Relaxed structures from a DFT study of Au on Si's site at the Frank partial of interstitial type in Si (Fd-3m)

They can include metastable forms and reference structures, such as a clean host or a free molecule. Learned potentials proposed many of the starting structures, and made any amorphous part.

The defect in the dipole's cell (AuSi623, charge +1), relaxed in r2SCAN:
624
Lattice="20.0514 -20.3168 -0.0005 20.2121 20.3168 -0.0013 0 0 15.3992" pbc="T T T"
Si 25.357 -12.394 0.019
Si 18.646 -9.761 0.018
Si 14.117 -9.165 0.006
Si 20.896 -9.011 0.036
Si 14.14 -6.772 0.043
Si 25.562 6.795 0.036
Si 18.799 9.016 0.035
Si 25.578 9.187 0.001
Si 21.047 9.769 0.014
Si 14.33 12.392 0.021
Si 25.37 -10.05 0.051
Si 27.659 -9.529 0.089
Si 27.654 -7.147 0.099
Si 20.925 -6.659 0.07
Si 29.934 -6.609 0.089
Si 23.203 -5.97 0.087
Si 16.374 -5.899 0.064
Si 29.93 -4.233 0.133
Si 23.257 -3.594 0.119
Si 16.392 -3.518 0.113
Si 25.54 -2.88 0.143
Si 11.805 -2.815 0.118
Si 18.671 -2.738 0.119
Si 21.047 2.749 0.117
Si 27.85 2.831 0.067
Si 23.324 3.531 0.106
Si 16.458 3.598 0.131
Si 23.332 5.912 0.058
Si 16.498 5.974 0.093
Si 9.775 6.555 0.125
Si 18.777 6.664 0.072
Si 12.045 7.129 0.111
Si 12.037 9.512 0.091
Si 14.324 10.046 0.054
Si 25.453 -0.45 0.175
Si 18.727 -0.366 0.183
Si 21.006 0.376 0.178
Si 14.17 2.889 0.161
Si 9.759 4.155 0.173
Si 14.183 0.469 0.273
Si 11.921 -0.298 0.423
Si 27.648 0.349 0.35
Si 8.295 -1.341 1.471
Si 6.007 -1.136 1.597
Si 31.218 1.288 1.577
Si 33.616 -1.131 1.74
Si 5.952 1.128 1.662
Si 33.536 1.134 1.675
Si 3.841 1.958 1.743
Si 37.792 1.974 1.745
Si 22.071 18.35 1.735
Si 19.73 -19.147 1.76
Si 17.55 -15.999 1.846
Si 6.383 -4.765 1.841
Si 8.503 -3.637 1.84
Si 35.752 -1.941 1.774
Si 33.273 4.769 1.849
Si 22.124 16.009 1.836
Si 19.921 19.157 1.758
Si 24.114 -16.057 1.875
Si 19.746 -15.205 1.862
Si 13.068 -13.214 1.876
Si 26.439 -13.25 1.944
Si 19.748 -12.873 1.901
Si 15.254 -12.237 1.894
Si 21.984 -12.145 1.92
Si 15.273 -9.876 1.928
Si 10.809 -9.571 1.894
Si 17.502 -9.018 1.946
Si 10.86 -7.191 1.89
Si 33.313 -4.737 1.903
Si 35.609 -4.253 1.875
Si 31.145 3.626 1.851
Si 6.361 4.74 1.901
Si 28.838 7.22 1.888
Si 22.195 9.031 1.942
Si 28.887 9.599 1.892
Si 24.421 9.894 1.922
Si 17.702 12.149 1.919
Si 24.428 12.25 1.886
Si 19.937 12.881 1.896
Si 13.248 13.249 1.946
Si 26.611 13.225 1.866
Si 19.928 15.212 1.856
Si 28.738 -10.444 2.021
Si 22.009 -9.809 1.957
Si 24.285 -9.184 1.978
Si 30.996 -7.511 2.025
Si 24.314 -6.822 2.005
Si 17.526 -6.655 1.985
Si 26.594 -6.204 2.023
Si 12.983 -6.031 1.97
Si 19.79 -5.878 2
Si 26.686 -3.801 2.037
Si 12.974 -3.595 2.033
Si 19.831 -3.514 2.038
Si 22.123 -2.783 2.05
Si 15.236 -2.737 2.044
Si 24.492 2.749 2.034
Si 19.892 3.526 2.037
Si 26.748 3.619 2.019
Si 19.92 5.89 1.999
Si 26.72 6.054 1.965
Si 13.11 6.199 2.04
Si 22.181 6.669 1.979
Si 15.391 6.82 2.015
Si 8.696 7.491 2.035
Si 15.41 9.183 1.982
Si 17.686 9.813 1.957
Si 10.961 10.427 2.02
Si 28.984 -3.201 2.05
Si 22.167 -0.406 2.112
Si 24.449 0.349 2.142
Si 17.583 0.419 2.114
Si 17.603 2.795 2.059
Si 10.793 3.151 2.133
Si 13.075 3.792 2.077
Au 28.756 -0.779 2.213
Si 15.315 -0.342 2.171
Si 10.88 0.713 2.423
Si 8.825 -0.073 3.334
Si 5.024 -1.923 3.543
Si 30.677 0.085 3.532
Si 2.867 -1.157 3.649
Si 7.153 1.594 3.581
Si 34.619 1.93 3.569
Si 20.747 -18.342 3.687
Si 32.412 -1.578 3.679
Si 36.812 -1.149 3.673
Si 2.835 1.158 3.668
Si 36.778 1.168 3.656
Si 18.903 18.351 3.683
Si 20.824 -15.999 3.781
Si 23.044 -15.261 3.802
Si 16.451 -15.233 3.774
Si 16.425 -12.908 3.814
Si 23.075 -12.946 3.842
Si 18.64 -12.097 3.829
Si 11.96 -10.221 3.822
Si 9.71 -6.539 3.804
Si 5.178 -4.213 3.756
Si 9.73 -4.147 3.788
Si 32.237 -3.891 3.835
Si 7.441 3.881 3.823
Si 29.982 4.214 3.809
Si 34.491 4.227 3.763
Si 29.992 6.592 3.812
Si 32.126 7.733 3.806
Si 25.579 9.188 3.849
Si 27.74 10.255 3.817
Si 21.049 12.11 3.824
Si 27.786 12.62 3.796
Si 23.26 12.924 3.806
Si 16.612 12.951 3.841
Si 23.22 15.245 3.767
Si 16.632 15.267 3.8
Si 18.851 16.007 3.776
Si 25.358 -12.392 3.87
Si 25.372 -10.047 3.902
Si 18.652 -9.755 3.867
Si 27.66 -9.522 3.942
Si 14.121 -9.16 3.856
Si 20.903 -9.002 3.885
Si 27.658 -7.138 3.949
Si 14.142 -6.769 3.892
Si 20.939 -6.648 3.919
Si 23.222 -5.957 3.932
Si 16.377 -5.896 3.913
Si 23.33 3.531 3.948
Si 23.333 5.913 3.906
Si 16.498 5.975 3.943
Si 18.777 6.665 3.92
Si 25.564 6.797 3.885
Si 18.799 9.016 3.885
Si 12.037 9.513 3.945
Si 21.047 9.769 3.863
Si 14.323 10.047 3.905
Si 14.331 12.392 3.871
Si 29.932 -6.584 3.975
Si 29.923 -4.199 3.974
Si 23.293 -3.575 3.961
Si 16.394 -3.517 3.961
Si 25.6 -2.879 3.963
Si 11.804 -2.815 3.968
Si 18.675 -2.737 3.965
Si 25.742 -0.454 4.026
Si 18.732 -0.366 4.029
Si 21.013 0.377 4.019
Si 21.051 2.749 3.963
Si 14.17 2.889 4.011
Si 27.935 2.912 3.985
Si 16.457 3.599 3.98
Si 9.758 4.156 4.024
Si 9.774 6.556 3.976
Si 12.044 7.13 3.962
Si 14.182 0.469 4.122
Si 28.093 0.444 4.236
Si 11.919 -0.298 4.273
Si 8.292 -1.341 5.321
Si 6.004 -1.135 5.446
Si 31.423 1.396 5.396
Si 33.712 -1.119 5.543
Si 5.948 1.128 5.511
Si 33.694 1.148 5.499
Si 19.73 -19.146 5.608
Si 35.822 -1.952 5.602
Si 3.838 1.957 5.592
Si 37.792 1.977 5.591
Si 22.069 18.352 5.583
Si 19.918 19.158 5.604
Si 24.113 -16.058 5.724
Si 17.55 -15.996 5.693
Si 19.747 -15.203 5.71
Si 13.086 -13.194 5.729
Si 15.268 -12.224 5.744
Si 10.81 -9.569 5.746
Si 10.86 -7.189 5.741
Si 6.382 -4.764 5.69
Si 35.62 -4.257 5.725
Si 8.502 -3.636 5.69
Si 31.197 3.69 5.718
Si 33.314 4.798 5.706
Si 28.837 7.23 5.746
Si 28.886 9.607 5.746
Si 24.428 12.251 5.735
Si 19.937 12.882 5.745
Si 26.611 13.226 5.716
Si 19.929 15.213 5.705
Si 22.123 16.011 5.685
Si 26.439 -13.25 5.794
Si 19.751 -12.87 5.75
Si 21.987 -12.141 5.77
Si 15.28 -9.867 5.778
Si 22.013 -9.804 5.807
Si 24.29 -9.175 5.828
Si 17.508 -9.011 5.796
Si 17.531 -6.649 5.833
Si 12.983 -6.031 5.82
Si 19.796 -5.874 5.846
Si 33.324 -4.74 5.756
Si 6.36 4.74 5.751
Si 19.92 5.89 5.847
Si 26.714 6.076 5.824
Si 22.181 6.669 5.827
Si 22.195 9.031 5.79
Si 15.41 9.184 5.832
Si 17.686 9.814 5.806
Si 24.421 9.894 5.771
Si 17.703 12.15 5.768
Si 13.252 13.248 5.799
Si 28.74 -10.442 5.872
Si 31.001 -7.513 5.883
Si 24.319 -6.81 5.857
Si 26.601 -6.192 5.877
Si 26.649 -3.781 5.904
Si 12.974 -3.595 5.882
Si 19.839 -3.509 5.881
Si 28.924 -3.128 5.939
Si 22.136 -2.78 5.886
Si 15.236 -2.738 5.892
Si 22.21 -0.403 5.92
Si 24.516 0.351 5.934
Si 17.604 2.795 5.906
Si 24.495 2.754 5.875
Si 19.893 3.526 5.883
Si 26.734 3.65 5.886
Si 13.073 3.792 5.926
Si 13.109 6.199 5.891
Si 15.39 6.82 5.864
Si 8.695 7.492 5.886
Si 10.961 10.427 5.877
Si 15.315 -0.343 6.018
Si 17.584 0.419 5.958
Si 10.792 3.151 5.983
Si 28.843 -0.665 6.292
Si 10.875 0.713 6.273
Si 8.82 -0.072 7.184
Si 30.877 0.1 7.242
Si 5.022 -1.923 7.393
Si 7.146 1.593 7.432
Si 34.659 1.942 7.441
Si 20.745 -18.342 7.538
Si 32.539 -1.575 7.476
Si 2.864 -1.157 7.5
Si 36.824 -1.146 7.526
Si 2.833 1.158 7.519
Si 36.807 1.171 7.52
Si 18.912 18.351 7.538
Si 20.823 -15.999 7.631
Si 16.465 -15.227 7.628
Si 5.178 -4.213 7.606
Si 9.729 -4.147 7.639
Si 34.51 4.236 7.622
Si 27.784 12.624 7.648
Si 23.22 15.247 7.615
Si 18.856 16.008 7.627
Si 23.043 -15.261 7.652
Si 16.432 -12.904 7.666
Si 23.076 -12.945 7.692
Si 25.358 -12.389 7.719
Si 18.644 -12.096 7.68
Si 11.958 -10.226 7.673
Si 18.653 -9.754 7.718
Si 14.12 -9.162 7.706
Si 20.902 -9.004 7.735
Si 14.142 -6.77 7.741
Si 9.71 -6.537 7.655
Si 32.251 -3.869 7.675
Si 7.44 3.88 7.673
Si 29.962 4.186 7.655
Si 29.984 6.575 7.663
Si 25.557 6.807 7.741
Si 32.122 7.726 7.655
Si 18.799 9.016 7.733
Si 25.576 9.196 7.703
Si 21.046 9.771 7.711
Si 27.738 10.26 7.67
Si 21.049 12.111 7.673
Si 14.335 12.391 7.722
Si 23.26 12.926 7.654
Si 16.615 12.95 7.692
Si 16.639 15.266 7.652
Si 25.374 -10.043 7.751
Si 27.662 -9.517 7.792
Si 27.658 -7.131 7.802
Si 20.931 -6.653 7.769
Si 29.925 -6.549 7.812
Si 23.211 -5.964 7.785
Si 16.377 -5.896 7.761
Si 29.934 -4.143 7.846
Si 23.261 -3.586 7.818
Si 16.395 -3.517 7.808
Si 25.549 -2.877 7.837
Si 11.804 -2.815 7.817
Si 18.677 -2.737 7.809
Si 21.034 0.376 7.844
Si 21.05 2.749 7.808
Si 27.895 2.846 7.817
Si 23.327 3.528 7.794
Si 16.456 3.598 7.827
Si 23.332 5.912 7.754
Si 16.498 5.974 7.791
Si 9.775 6.555 7.826
Si 18.776 6.665 7.768
Si 12.044 7.129 7.814
Si 12.039 9.511 7.797
Si 14.324 10.046 7.756
Si 25.543 -0.452 7.944
Si 18.744 -0.365 7.862
Si 14.169 2.887 7.858
Si 9.757 4.156 7.874
Si 14.179 0.467 7.968
Si 11.917 -0.299 8.12
Si 27.793 0.323 8.131
Si 8.288 -1.341 9.172
Si 31.39 1.364 9.219
Si 5.999 -1.136 9.299
Si 33.673 1.155 9.343
Si 33.731 -1.11 9.406
Si 5.943 1.127 9.364
Si 3.83 1.956 9.447
Si 22.071 18.351 9.437
Si 19.739 -19.146 9.467
Si 17.556 -15.995 9.548
Si 6.381 -4.762 9.542
Si 8.502 -3.635 9.54
Si 35.836 -1.949 9.458
Si 37.806 1.979 9.456
Si 22.126 16.01 9.536
Si 19.922 19.159 9.46
Si 24.111 -16.059 9.574
Si 19.751 -15.202 9.562
Si 13.082 -13.201 9.578
Si 26.439 -13.25 9.643
Si 19.752 -12.87 9.601
Si 15.264 -12.229 9.594
Si 21.987 -12.142 9.62
Si 15.276 -9.872 9.628
Si 10.81 -9.571 9.595
Si 17.504 -9.016 9.645
Si 10.86 -7.191 9.59
Si 33.324 -4.734 9.602
Si 35.622 -4.253 9.574
Si 31.185 3.665 9.556
Si 6.359 4.74 9.6
Si 33.305 4.788 9.554
Si 28.834 7.224 9.594
Si 22.193 9.033 9.639
Si 28.886 9.603 9.595
Si 24.415 9.903 9.62
Si 17.706 12.148 9.618
Si 24.425 12.257 9.585
Si 19.94 12.881 9.596
Si 26.61 13.229 9.567
Si 13.253 13.254 9.645
Si 19.932 15.213 9.556
Si 28.74 -10.441 9.72
Si 22.011 -9.806 9.657
Si 24.287 -9.178 9.678
Si 30.997 -7.49 9.725
Si 24.311 -6.814 9.708
Si 17.525 -6.654 9.683
Si 26.592 -6.196 9.729
Si 12.983 -6.031 9.669
Si 19.787 -5.879 9.697
Si 12.975 -3.596 9.731
Si 19.822 -3.516 9.734
Si 22.11 -2.785 9.745
Si 15.237 -2.738 9.74
Si 24.469 2.754 9.732
Si 19.887 3.526 9.728
Si 26.725 3.623 9.727
Si 19.917 5.89 9.694
Si 26.713 6.061 9.666
Si 13.112 6.194 9.738
Si 22.176 6.67 9.673
Si 15.392 6.817 9.714
Si 8.695 7.494 9.735
Si 15.413 9.181 9.68
Si 17.688 9.812 9.656
Si 10.958 10.441 9.719
Si 26.627 -3.787 9.76
Si 28.906 -3.142 9.814
Si 22.132 -0.408 9.796
Si 17.582 0.418 9.794
Si 24.394 0.355 9.834
Si 17.601 2.794 9.752
Si 10.793 3.149 9.832
Si 13.076 3.789 9.775
Si 15.315 -0.344 9.859
Si 28.809 -0.702 10.115
Si 10.88 0.711 10.122
Si 8.824 -0.072 11.033
Si 30.843 0.088 11.073
Si 5.019 -1.922 11.247
Si 32.517 -1.58 11.316
Si 7.151 1.593 11.279
Si 34.636 1.936 11.294
Si 20.739 -18.344 11.402
Si 2.86 -1.158 11.357
Si 36.825 -1.145 11.387
Si 2.828 1.157 11.377
Si 36.79 1.171 11.37
Si 18.912 18.352 11.394
Si 20.823 -16 11.484
Si 23.043 -15.262 11.503
Si 16.459 -15.231 11.478
Si 16.427 -12.908 11.516
Si 23.075 -12.947 11.542
Si 18.64 -12.099 11.53
Si 11.957 -10.23 11.522
Si 9.71 -6.538 11.504
Si 5.177 -4.212 11.458
Si 9.731 -4.147 11.488
Si 32.246 -3.875 11.523
Si 7.441 3.88 11.521
Si 29.954 4.172 11.497
Si 34.501 4.231 11.473
Si 29.983 6.564 11.508
Si 32.119 7.721 11.504
Si 25.574 9.196 11.545
Si 27.737 10.258 11.518
Si 21.049 12.11 11.525
Si 27.785 12.623 11.497
Si 16.616 12.95 11.54
Si 23.259 12.926 11.508
Si 23.22 15.247 11.469
Si 16.64 15.265 11.5
Si 18.857 16.008 11.477
Si 25.357 -12.391 11.568
Si 25.372 -10.046 11.601
Si 18.649 -9.758 11.568
Si 27.66 -9.519 11.64
Si 14.118 -9.165 11.556
Si 20.898 -9.008 11.585
Si 14.138 -6.773 11.592
Si 20.925 -6.657 11.62
Si 23.204 -5.969 11.636
Si 16.373 -5.9 11.612
Si 23.306 3.538 11.645
Si 23.323 5.918 11.602
Si 16.499 5.973 11.642
Si 18.778 6.663 11.62
Si 25.551 6.809 11.579
Si 18.8 9.015 11.584
Si 12.04 9.508 11.635
Si 21.047 9.769 11.563
Si 14.325 10.045 11.602
Si 14.336 12.39 11.567
Si 27.654 -7.134 11.652
Si 29.922 -6.555 11.664
Si 29.928 -4.15 11.714
Si 23.246 -3.592 11.669
Si 16.388 -3.52 11.66
Si 25.531 -2.882 11.692
Si 11.806 -2.815 11.667
Si 18.666 -2.74 11.664
Si 18.703 -0.367 11.717
Si 20.967 0.377 11.703
Si 21.032 2.75 11.659
Si 27.882 2.835 11.661
Si 14.172 2.887 11.709
Si 16.459 3.597 11.679
Si 9.758 4.155 11.722
Si 9.775 6.554 11.673
Si 12.045 7.127 11.657
Si 25.509 -0.457 11.789
Si 14.188 0.467 11.819
Si 11.924 -0.299 11.97
Si 27.768 0.307 11.953
Si 8.294 -1.341 13.02
Si 6.006 -1.136 13.146
Si 31.351 1.347 13.074
Si 5.952 1.128 13.212
Si 33.637 1.146 13.192
Si 19.712 -19.146 13.325
Si 35.811 -1.949 13.308
Si 33.698 -1.12 13.262
Si 3.841 1.957 13.294
Si 37.769 1.973 13.32
Si 22.061 18.352 13.294
Si 19.908 19.158 13.322
Si 24.114 -16.058 13.424
Si 17.547 -15.999 13.4
Si 19.745 -15.206 13.413
Si 13.077 -13.207 13.427
Si 15.26 -12.233 13.444
Si 10.808 -9.573 13.444
Si 10.86 -7.192 13.439
Si 6.383 -4.764 13.391
Si 33.327 -4.742 13.447
Si 35.622 -4.256 13.42
Si 8.504 -3.636 13.39
Si 31.175 3.653 13.401
Si 6.361 4.739 13.45
Si 33.295 4.781 13.403
Si 28.833 7.218 13.439
Si 28.885 9.598 13.442
Si 24.428 12.251 13.436
Si 19.937 12.881 13.447
Si 26.611 13.227 13.416
Si 19.928 15.214 13.408
Si 22.122 16.011 13.388
Si 26.439 -13.251 13.492
Si 19.747 -12.874 13.452
Si 21.983 -12.145 13.47
Si 15.274 -9.875 13.478
Si 22.007 -9.81 13.507
Si 24.284 -9.183 13.527
Si 17.501 -9.019 13.496
Si 17.522 -6.657 13.534
Si 12.982 -6.032 13.52
Si 19.783 -5.883 13.548
Si 19.919 5.89 13.549
Si 26.704 6.069 13.501
Si 22.179 6.669 13.529
Si 22.195 9.031 13.492
Si 15.411 9.183 13.53
Si 17.686 9.813 13.507
Si 24.42 9.894 13.472
Si 17.703 12.149 13.47
Si 13.254 13.245 13.489
Si 28.739 -10.446 13.567
Si 31.003 -7.525 13.559
Si 24.306 -6.82 13.558
Si 26.587 -6.204 13.579
Si 26.618 -3.795 13.608
Si 12.974 -3.596 13.583
Si 19.818 -3.519 13.586
Si 22.103 -2.788 13.598
Si 15.236 -2.739 13.594
Si 22.092 -0.411 13.628
Si 17.602 2.794 13.608
Si 24.454 2.756 13.571
Si 19.889 3.526 13.587
Si 26.703 3.643 13.557
Si 13.076 3.791 13.625
Si 13.111 6.198 13.588
Si 15.392 6.819 13.564
Si 8.696 7.49 13.583
Si 10.963 10.418 13.559
Si 28.893 -3.147 13.674
Si 15.314 -0.344 13.72
Si 17.581 0.418 13.663
Si 24.333 0.358 13.655
Si 10.794 3.15 13.681
Si 28.747 -0.696 13.962
Si 10.882 0.712 13.971
Si 8.827 -0.074 14.882
Si 30.781 0.066 14.928
Si 5.026 -1.923 15.094
Si 7.155 1.594 15.13
Si 20.749 -18.343 15.241
Si 32.47 -1.591 15.168
Si 2.87 -1.157 15.202
Si 36.783 -1.15 15.249
Si 2.837 1.157 15.219
Si 36.737 1.167 15.235
Si 34.563 1.916 15.171
Si 20.823 -16 15.332
Si 16.448 -15.238 15.329
Si 5.178 -4.214 15.306
Si 9.731 -4.147 15.338
Si 29.936 4.159 15.338
Si 34.486 4.22 15.325
Si 27.786 12.62 15.346
Si 23.221 15.245 15.317
Si 18.849 16.009 15.329
Si 18.881 18.353 15.251
Si 23.044 -15.262 15.352
Si 16.421 -12.914 15.366
Si 23.074 -12.947 15.392
Si 18.635 -12.103 15.38
Si 11.956 -10.231 15.371
Si 9.71 -6.539 15.354
Si 32.237 -3.896 15.361
Si 7.442 3.881 15.371
Si 29.982 6.555 15.354
Si 32.114 7.719 15.351
Si 27.739 10.255 15.367
Si 21.049 12.11 15.374
Si 23.261 12.923 15.356
Si 16.611 12.952 15.392
Si 16.632 15.268 15.354
